Relaxed structures from a DFT study of MoOI2 adsorbed on Mo(111)

They can include metastable forms and reference structures, such as a clean host or a free molecule. Learned potentials proposed many of the starting structures, and made any amorphous part.

A slab (I2Mo85O), relaxed in rev-vdW-DF2 with the first 42 atoms held:
88
Lattice="11.7814 0 0 -5.8907 10.203 0 0 0 25" pbc="T T F"
Mo 9.257 0.486 6
Mo 1.683 1.943 6
Mo 5.891 3.401 6
Mo -1.683 4.859 6
Mo 2.525 6.316 6
Mo 6.732 7.774 6
Mo -0.841 9.231 6
Mo 6.732 0.972 6.909
Mo -0.841 2.429 6.909
Mo 3.366 3.887 6.909
Mo 7.574 5.344 6.909
Mo 0 6.802 6.909
Mo 4.208 8.26 6.909
Mo -3.366 9.717 6.909
Mo 0 0 7.818
Mo 4.208 1.458 7.818
Mo 8.415 2.915 7.818
Mo 0.842 4.373 7.818
Mo 5.049 5.83 7.818
Mo -2.525 7.288 7.818
Mo 1.683 8.745 7.818
Mo 9.257 0.486 8.727
Mo 1.683 1.943 8.727
Mo 5.891 3.401 8.727
Mo -1.683 4.859 8.727
Mo 2.525 6.316 8.727
Mo 6.732 7.774 8.727
Mo -0.841 9.231 8.727
Mo 6.732 0.972 9.636
Mo -0.841 2.429 9.636
Mo 3.366 3.887 9.636
Mo 7.574 5.344 9.636
Mo 0 6.802 9.636
Mo 4.208 8.26 9.636
Mo -3.366 9.717 9.636
Mo 0 0 10.545
Mo 4.208 1.458 10.545
Mo 8.415 2.915 10.545
Mo 0.842 4.373 10.545
Mo 5.049 5.83 10.545
Mo -2.525 7.288 10.545
Mo 1.683 8.745 10.545
Mo -1.685 4.863 11.446
Mo 9.253 0.487 11.471
Mo 1.677 1.945 11.467
Mo 5.893 3.405 11.471
Mo 2.529 6.314 11.47
Mo 6.732 7.778 11.474
Mo -0.842 9.226 11.468
Mo 6.731 0.966 12.388
Mo -0.851 2.425 12.368
Mo 3.371 3.882 12.38
Mo 7.566 5.356 12.402
Mo 0.002 6.79 12.36
Mo 4.21 8.257 12.393
Mo -3.377 9.716 12.383
Mo 11.759 0.014 13.307
Mo 4.204 1.456 13.297
Mo 8.398 2.924 13.303
Mo 0.832 4.371 13.307
Mo 5.07 5.84 13.313
Mo -2.533 7.284 13.316
Mo 1.68 8.725 13.296
Mo 1.687 1.94 14.22
Mo 5.89 3.406 14.247
Mo -1.688 4.856 14.177
Mo 2.526 6.289 14.249
Mo -0.859 9.223 14.207
Mo 9.237 0.465 14.255
Mo 6.762 7.779 14.298
Mo 6.713 0.929 15.015
Mo 3.371 3.872 15.015
Mo 4.195 8.266 15.029
Mo -3.392 9.763 15.022
Mo -0.86 2.422 15.075
Mo 0.034 6.801 15.051
Mo 7.528 5.362 15.158
Mo 4.193 1.457 15.75
Mo 8.356 2.849 15.816
Mo 4.981 5.862 15.781
Mo 1.692 8.739 15.787
Mo 5.871 10.198 15.796
Mo 0.928 4.367 15.867
Mo -2.54 7.402 15.861
Mo -1.709 4.928 16.614
O 8.11 4.487 16.995
I -0.216 2.563 17.848
I -0.389 7.251 17.84

A slab (I2Mo85O), relaxed in rev-vdW-DF2 with the first 42 atoms held:
88
Lattice="11.7814 0 0 -5.8907 10.203 0 0 0 25" pbc="T T F"
Mo 9.257 0.486 6
Mo 1.683 1.943 6
Mo 5.891 3.401 6
Mo -1.683 4.859 6
Mo 2.525 6.316 6
Mo 6.732 7.774 6
Mo -0.841 9.231 6
Mo 6.732 0.972 6.909
Mo -0.841 2.429 6.909
Mo 3.366 3.887 6.909
Mo 7.574 5.344 6.909
Mo 0 6.802 6.909
Mo 4.208 8.26 6.909
Mo -3.366 9.717 6.909
Mo 0 0 7.818
Mo 4.208 1.458 7.818
Mo 8.415 2.915 7.818
Mo 0.842 4.373 7.818
Mo 5.049 5.83 7.818
Mo -2.525 7.288 7.818
Mo 1.683 8.745 7.818
Mo 9.257 0.486 8.727
Mo 1.683 1.943 8.727
Mo 5.891 3.401 8.727
Mo -1.683 4.859 8.727
Mo 2.525 6.316 8.727
Mo 6.732 7.774 8.727
Mo -0.841 9.231 8.727
Mo 6.732 0.972 9.636
Mo -0.841 2.429 9.636
Mo 3.366 3.887 9.636
Mo 7.574 5.344 9.636
Mo 0 6.802 9.636
Mo 4.208 8.26 9.636
Mo -3.366 9.717 9.636
Mo 0 0 10.545
Mo 4.208 1.458 10.545
Mo 8.415 2.915 10.545
Mo 0.842 4.373 10.545
Mo 5.049 5.83 10.545
Mo -2.525 7.288 10.545
Mo 1.683 8.745 10.545
Mo 9.258 0.479 11.466
Mo 1.682 1.94 11.468
Mo 5.886 3.406 11.474
Mo -1.687 4.862 11.465
Mo 2.523 6.316 11.456
Mo 6.729 7.77 11.462
Mo -0.841 9.234 11.473
Mo 6.737 0.974 12.386
Mo -0.844 2.422 12.382
Mo 3.354 3.878 12.4
Mo 7.575 5.348 12.393
Mo -0.002 6.79 12.369
Mo 4.203 8.249 12.394
Mo -3.364 9.72 12.384
Mo 4.189 1.48 13.303
Mo 8.413 2.918 13.287
Mo 0.839 4.369 13.262
Mo 5.037 5.822 13.308
Mo -2.514 7.298 13.292
Mo 1.678 8.724 13.307
Mo 5.885 10.179 13.296
Mo -1.672 4.854 14.249
Mo 2.494 6.303 14.245
Mo 6.766 7.782 14.247
Mo -0.816 9.255 14.223
Mo 9.248 0.487 14.262
Mo 1.667 1.979 14.269
Mo 5.883 3.408 14.255
Mo 6.724 0.997 15.012
Mo -0.868 2.398 15.008
Mo 7.606 5.362 15.014
Mo -3.351 9.724 15.01
Mo 3.358 3.869 15.146
Mo -0.04 6.785 15.07
Mo 4.206 8.255 15.077
Mo 8.404 2.908 15.737
Mo 4.196 1.416 15.768
Mo 5.116 5.884 15.8
Mo -2.532 7.324 15.783
Mo 1.732 8.814 15.826
Mo 5.894 10.17 15.757
Mo 0.702 4.265 15.869
Mo 2.376 6.187 16.783
O 3.85 4.873 16.973
I 0.084 7.697 17.801
I 1.139 4.075 18.554

A slab (I2Mo85O), relaxed in rev-vdW-DF2 with the first 42 atoms held:
88
Lattice="11.7814 0 0 -5.8907 10.203 0 0 0 25" pbc="T T F"
Mo 9.257 0.486 6
Mo 1.683 1.943 6
Mo 5.891 3.401 6
Mo -1.683 4.859 6
Mo 2.525 6.316 6
Mo 6.732 7.774 6
Mo -0.841 9.231 6
Mo 6.732 0.972 6.909
Mo -0.841 2.429 6.909
Mo 3.366 3.887 6.909
Mo 7.574 5.344 6.909
Mo 0 6.802 6.909
Mo 4.208 8.26 6.909
Mo -3.366 9.717 6.909
Mo 0 0 7.818
Mo 4.208 1.458 7.818
Mo 8.415 2.915 7.818
Mo 0.842 4.373 7.818
Mo 5.049 5.83 7.818
Mo -2.525 7.288 7.818
Mo 1.683 8.745 7.818
Mo 9.257 0.486 8.727
Mo 1.683 1.943 8.727
Mo 5.891 3.401 8.727
Mo -1.683 4.859 8.727
Mo 2.525 6.316 8.727
Mo 6.732 7.774 8.727
Mo -0.841 9.231 8.727
Mo 6.732 0.972 9.636
Mo -0.841 2.429 9.636
Mo 3.366 3.887 9.636
Mo 7.574 5.344 9.636
Mo 0 6.802 9.636
Mo 4.208 8.26 9.636
Mo -3.366 9.717 9.636
Mo 0 0 10.545
Mo 4.208 1.458 10.545
Mo 8.415 2.915 10.545
Mo 0.842 4.373 10.545
Mo 5.049 5.83 10.545
Mo -2.525 7.288 10.545
Mo 1.683 8.745 10.545
Mo 1.681 1.945 11.445
Mo 9.248 0.488 11.468
Mo 5.891 3.401 11.462
Mo -1.683 4.859 11.468
Mo 2.53 6.32 11.466
Mo 6.736 7.77 11.466
Mo -0.841 9.228 11.472
Mo 6.73 0.964 12.397
Mo -0.845 2.423 12.395
Mo 3.364 3.88 12.39
Mo 7.572 5.341 12.4
Mo -0.003 6.797 12.397
Mo 4.202 8.253 12.398
Mo -3.366 9.713 12.397
Mo 4.197 1.462 13.259
Mo 8.418 2.915 13.295
Mo 0.845 4.363 13.257
Mo 5.041 5.822 13.294
Mo -2.538 7.288 13.293
Mo 1.681 8.74 13.299
Mo 5.882 10.198 13.256
Mo 1.671 1.926 14.208
Mo 5.882 3.37 14.246
Mo -1.661 4.866 14.249
Mo 9.273 0.463 14.257
Mo 2.494 6.288 14.256
Mo 6.692 7.804 14.257
Mo -0.848 9.239 14.255
Mo 6.739 0.965 15.019
Mo -0.861 2.428 15.035
Mo 7.564 5.34 15.005
Mo -0.009 6.809 15.021
Mo 4.191 8.243 15.018
Mo -3.373 9.702 15.037
Mo 3.372 3.884 15.051
Mo 8.41 2.932 15.745
Mo 5.044 5.81 15.749
Mo -2.54 7.282 15.743
Mo 1.67 8.741 15.743
Mo 4.183 1.477 15.897
Mo 0.855 4.343 15.899
Mo -0.001 0.016 15.956
Mo 1.669 1.933 16.774
O 0.483 0.576 17.66
I 3.864 1.351 18.59
I 0.774 4.028 18.593

A slab (I2Mo85O), relaxed in rev-vdW-DF2 with the first 42 atoms held:
88
Lattice="11.7814 0 0 -5.8907 10.203 0 0 0 25" pbc="T T F"
Mo 9.257 0.486 6
Mo 1.683 1.943 6
Mo 5.891 3.401 6
Mo -1.683 4.859 6
Mo 2.525 6.316 6
Mo 6.732 7.774 6
Mo -0.841 9.231 6
Mo 6.732 0.972 6.909
Mo -0.841 2.429 6.909
Mo 3.366 3.887 6.909
Mo 7.574 5.344 6.909
Mo 0 6.802 6.909
Mo 4.208 8.26 6.909
Mo -3.366 9.717 6.909
Mo 0 0 7.818
Mo 4.208 1.458 7.818
Mo 8.415 2.915 7.818
Mo 0.842 4.373 7.818
Mo 5.049 5.83 7.818
Mo -2.525 7.288 7.818
Mo 1.683 8.745 7.818
Mo 9.257 0.486 8.727
Mo 1.683 1.943 8.727
Mo 5.891 3.401 8.727
Mo -1.683 4.859 8.727
Mo 2.525 6.316 8.727
Mo 6.732 7.774 8.727
Mo -0.841 9.231 8.727
Mo 6.732 0.972 9.636
Mo -0.841 2.429 9.636
Mo 3.366 3.887 9.636
Mo 7.574 5.344 9.636
Mo 0 6.802 9.636
Mo 4.208 8.26 9.636
Mo -3.366 9.717 9.636
Mo 0 0 10.545
Mo 4.208 1.458 10.545
Mo 8.415 2.915 10.545
Mo 0.842 4.373 10.545
Mo 5.049 5.83 10.545
Mo -2.525 7.288 10.545
Mo 1.683 8.745 10.545
Mo 9.258 0.488 11.469
Mo 1.685 1.939 11.473
Mo 5.887 3.402 11.47
Mo -1.69 4.862 11.469
Mo 2.525 6.315 11.468
Mo 6.73 7.779 11.453
Mo -0.845 9.23 11.47
Mo 6.737 0.965 12.381
Mo -0.842 2.433 12.388
Mo 3.362 3.879 12.379
Mo 7.58 5.352 12.374
Mo 0.003 6.793 12.388
Mo 4.205 8.258 12.362
Mo -3.371 9.722 12.404
Mo 4.203 1.438 13.307
Mo 8.389 2.933 13.299
Mo 0.838 4.361 13.297
Mo 5.049 5.834 13.307
Mo -2.533 7.3 13.303
Mo 1.689 8.743 13.296
Mo 5.889 10.198 13.308
Mo 9.268 0.501 14.248
Mo 5.868 3.404 14.201
Mo 2.544 6.292 14.223
Mo 6.716 7.767 14.209
Mo -0.843 9.207 14.25
Mo 1.668 1.906 14.287
Mo -1.683 4.825 14.26
Mo 6.736 0.961 15.012
Mo -0.883 2.464 15.034
Mo 3.374 3.879 15.014
Mo 0.035 6.781 15.016
Mo 4.147 8.245 15.043
Mo 7.559 5.344 15.087
Mo -3.32 9.754 15.151
Mo 0.838 4.37 15.743
Mo 11.723 0.086 15.814
Mo 4.261 1.491 15.778
Mo 8.366 2.887 15.799
Mo -2.442 7.274 15.797
Mo 1.674 8.754 15.783
Mo 5.017 5.748 15.896
Mo 6.648 7.955 16.687
O -3.314 8.669 17.003
I 7.031 4.663 17.799
I 4.032 7.641 17.849
